Relaxed structures: P42/mnm CoGa3(001) on F-43m ZnTe(100)

1 cell of CoGa3(001) on 2 of ZnTe(100), with [010] along [001]; the film is strained by −1.2% and −1.2% in the plane and +1.5% along its normal. The learned potential PET-MAD placed the film on the substrate, for up to three pairs of terminations. DFT then relaxed up to 6 Å on each side of the interface, with the rest of the substrate held and the rest of the film rigid, and the same atoms of each slab alone.

The interface (8 Co, 24 Ga, 12 Te and 12 Zn atoms), relaxed in r2SCAN+rVV10:
56
Lattice="4.303 4.303 0 -4.303 4.303 0 0 0 43.2" pbc="T T F"
Zn -0.003 0.005 7.243
Te 0.002 2.439 7.291
Te 0.004 6.177 7.287
Zn -2.15 2.154 8.882
Zn -2.147 6.455 8.88
Te -2.165 4.304 10.418
Te 2.165 4.303 10.417
Zn 0 0 11.942
Zn 0 4.303 11.942
Te 0 2.151 13.463
Te 0 6.455 13.463
Zn -2.151 2.151 14.985
Zn 2.151 2.151 14.985
Te -2.151 4.303 16.506
Te 2.151 4.303 16.506
Zn 0 0 18.027
Zn 0 4.303 18.027
Te -0.067 2.179 19.547
Te -0.067 6.426 19.547
Zn 2.068 2.191 21.077
Zn 2.067 6.411 21.077
Te -2.507 4.301 22.61
Te 2.525 4.301 22.564
Zn -0.259 4.295 23.699
Co -4.181 4.297 24.684
Ga 0.885 2.143 24.821
Ga 0.882 6.451 24.819
Co 1.673 4.298 24.898
Ga -1.258 1.376 26.258
Ga -1.258 7.221 26.261
Ga -2.642 4.296 26.485
Ga 0.048 4.297 26.548
Co -1.291 2.954 28.027
Co -1.291 5.639 28.028
Ga 0.846 2.114 28.051
Ga 0.846 6.48 28.052
Ga -2.592 4.298 29.612
Ga 0.046 4.296 29.578
Ga -1.301 1.303 29.682
Ga -1.302 7.287 29.685
Ga 0.857 2.145 31.256
Co -4.263 4.295 31.259
Co 1.677 4.298 31.256
Ga 0.862 6.45 31.256
Ga -1.294 1.325 32.811
Ga -1.291 7.268 32.813
Ga -2.639 4.294 32.949
Ga 0.043 4.295 32.943
Ga 0.86 2.151 34.535
Co -1.296 2.977 34.497
Co -1.293 5.613 34.494
Ga 0.864 6.427 34.557
Ga -2.821 4.298 35.934
Ga 3.032 5.48 35.949
Ga 3.001 3.1 35.957
Ga 0.215 4.284 35.967

The strained slab of P42/mnm CoGa3(001) alone (8 Co and 24 Ga atoms), relaxed in r2SCAN+rVV10:
32
Lattice="4.303 4.303 0 -4.303 4.303 0 0 0 25.6" pbc="T T F"
Ga 0.794 2.146 7.067
Ga 0.788 6.448 7.066
Co 1.701 4.297 7.49
Co 4.186 4.298 7.49
Ga -1.36 1.442 8.821
Ga -1.359 7.159 8.829
Ga -2.668 4.296 8.932
Ga -0.049 4.297 8.933
Ga 0.791 2.142 10.477
Ga 0.793 6.447 10.48
Co -1.359 2.972 10.591
Co -1.359 5.622 10.592
Ga -2.714 4.297 12.108
Ga -0.006 4.296 12.11
Ga 2.944 2.957 12.26
Ga 2.946 5.634 12.257
Ga 0.793 2.145 13.808
Co 1.613 4.298 13.808
Co 4.278 4.295 13.811
Ga 0.797 6.45 13.808
Ga 2.947 2.965 15.366
Ga 2.945 5.628 15.363
Ga -2.703 4.294 15.501
Ga -0.021 4.295 15.495
Co -1.361 2.977 17.049
Co -1.358 5.613 17.046
Ga 0.795 2.151 17.087
Ga 0.799 6.427 17.109
Ga 2.937 3.1 18.509
Ga -2.886 4.298 18.486
Ga 0.15 4.284 18.519
Ga 2.967 5.48 18.501

The interface (8 Co, 24 Ga, 12 Te and 12 Zn atoms), relaxed in r2SCAN+rVV10:
56
Lattice="4.303 4.303 0 -4.303 4.303 0 0 0 43.2" pbc="T T F"
Zn -0.003 0.005 6.626
Te 0.002 2.439 6.673
Te 0.004 6.177 6.67
Zn -2.15 2.154 8.264
Zn -2.147 6.455 8.262
Te -2.165 4.304 9.8
Te 2.165 4.303 9.8
Zn 0 0 11.325
Zn 0 4.303 11.325
Te 0 2.151 12.846
Te 0 6.455 12.846
Zn -2.151 2.151 14.368
Zn 2.151 2.151 14.368
Te -2.151 4.303 15.889
Te 2.151 4.303 15.889
Zn 0 0 17.41
Zn 0 4.303 17.41
Te -0.002 2.155 18.889
Te -0.002 6.449 18.969
Zn -2.094 2.154 20.447
Zn 2.091 2.155 20.446
Te -2.18 4.304 21.976
Te 2.175 4.303 21.978
Zn -0.005 4.838 23.671
Ga 0 8.022 23.677
Ga -0.004 2.536 24.429
Ga -2.084 5.619 25.327
Ga 2.082 5.613 25.326
Co 0 6.514 25.517
Co 0 0.636 25.677
Ga -2.901 3.53 26.982
Ga 2.904 3.529 26.986
Ga 0.001 4.903 27.225
Ga 0.002 2.203 27.346
Ga -2.141 5.72 28.748
Ga 2.141 5.723 28.746
Co -1.353 3.572 28.783
Co 1.358 3.572 28.794
Ga 0.006 2.25 30.355
Ga -2.991 3.572 30.439
Ga 2.99 3.568 30.444
Ga 0 4.876 30.361
Co 0.003 0.6 31.998
Co 0.005 6.537 31.985
Ga -2.146 5.696 32.08
Ga 2.159 5.724 32.063
Ga 2.931 3.564 33.525
Ga -3.019 3.532 33.608
Ga 0.017 2.201 33.755
Ga 0.02 4.973 33.754
Co -1.3 3.577 35.117
Co 1.404 3.563 35.264
Ga -2.6 5.464 35.561
Ga 2.277 5.751 35.602
Ga -0.819 7.353 36.269
Ga -0.064 4.909 36.596

The strained slab of P42/mnm CoGa3(001) alone (8 Co and 24 Ga atoms), relaxed in r2SCAN+rVV10:
32
Lattice="4.303 4.303 0 -4.303 4.303 0 0 0 25.6" pbc="T T F"
Ga -3.007 3.481 6.638
Ga -0.536 2.749 6.955
Ga 1.896 5.304 7.604
Ga -2.13 5.841 7.604
Co -0.013 0.685 7.936
Co -0.011 6.561 8.106
Ga 2.894 3.598 9.399
Ga -2.928 3.603 9.459
Ga -0.024 4.829 9.581
Ga -0.002 2.181 9.704
Ga -2.119 5.738 11.094
Ga 2.113 5.738 11.096
Co -1.34 3.576 11.217
Co 1.344 3.579 11.209
Ga 0.003 2.262 12.756
Ga -2.993 3.584 12.841
Ga 2.987 3.58 12.845
Ga -0.003 4.888 12.763
Co 0 0.612 14.4
Co 0.002 6.55 14.387
Ga -2.148 5.708 14.482
Ga 2.157 5.736 14.464
Ga 2.928 3.576 15.926
Ga -3.022 3.544 16.01
Ga 0.015 2.213 16.157
Ga 0.018 4.985 16.155
Co -1.303 3.589 17.519
Co 1.402 3.575 17.666
Ga -2.603 5.476 17.963
Ga 2.274 5.763 18.003
Ga -0.822 7.365 18.671
Ga -0.066 4.921 18.997

The interface (8 Co, 24 Ga, 12 Te and 12 Zn atoms), relaxed in r2SCAN+rVV10:
56
Lattice="4.303 4.303 0 -4.303 4.303 0 0 0 44.8" pbc="T T F"
Te 0.006 6.438 7.268
Zn -1.569 6.461 9.195
Zn 1.576 6.464 9.2
Te -2.152 4.312 10.591
Te 2.153 4.307 10.589
Zn 0 0.021 12.13
Zn 0.001 4.281 12.127
Te 0 2.151 13.641
Te 0 6.455 13.641
Zn -2.151 2.151 15.162
Zn 2.151 2.151 15.162
Te -2.151 4.303 16.684
Te 2.151 4.303 16.684
Zn 0 0 18.205
Zn 0 4.303 18.205
Te 0 2.151 19.726
Te 0 6.455 19.726
Zn -2.108 2.154 21.247
Zn 2.108 2.151 21.247
Te -2.108 4.305 22.771
Te 2.109 4.305 22.768
Zn -0.002 7.787 24.169
Zn 0.004 5.107 24.443
Te -0.005 1.849 25.502
Ga -2.23 3.435 26.053
Ga 2.223 3.435 26.053
Co -0.004 6.748 26.379
Co -0.003 4.121 26.595
Ga -1.437 5.468 27.809
Ga 1.428 5.468 27.811
Ga -0.004 8.534 27.91
Ga -0.003 2.561 28.248
Ga -2.218 3.275 29.451
Ga 2.212 3.274 29.451
Co -2.97 5.441 29.664
Co 2.963 5.441 29.664
Ga -0.003 8.352 31.125
Ga -0.003 2.466 31.19
Ga -1.344 5.44 31.312
Ga 1.335 5.441 31.311
Ga -2.155 3.289 32.861
Ga 2.15 3.293 32.86
Co -0.002 4.109 32.86
Co -0.005 6.774 32.863
Ga -1.335 5.443 34.418
Ga 1.327 5.441 34.415
Ga -0.005 2.475 34.547
Ga -0.007 8.399 34.553
Ga -2.149 3.291 36.139
Co -2.99 5.442 36.099
Co 2.979 5.438 36.101
Ga 2.127 3.295 36.161
Ga -0.002 8.216 37.538
Ga -0.016 2.646 37.572
Ga -1.201 5.433 37.561
Ga 1.18 5.464 37.553
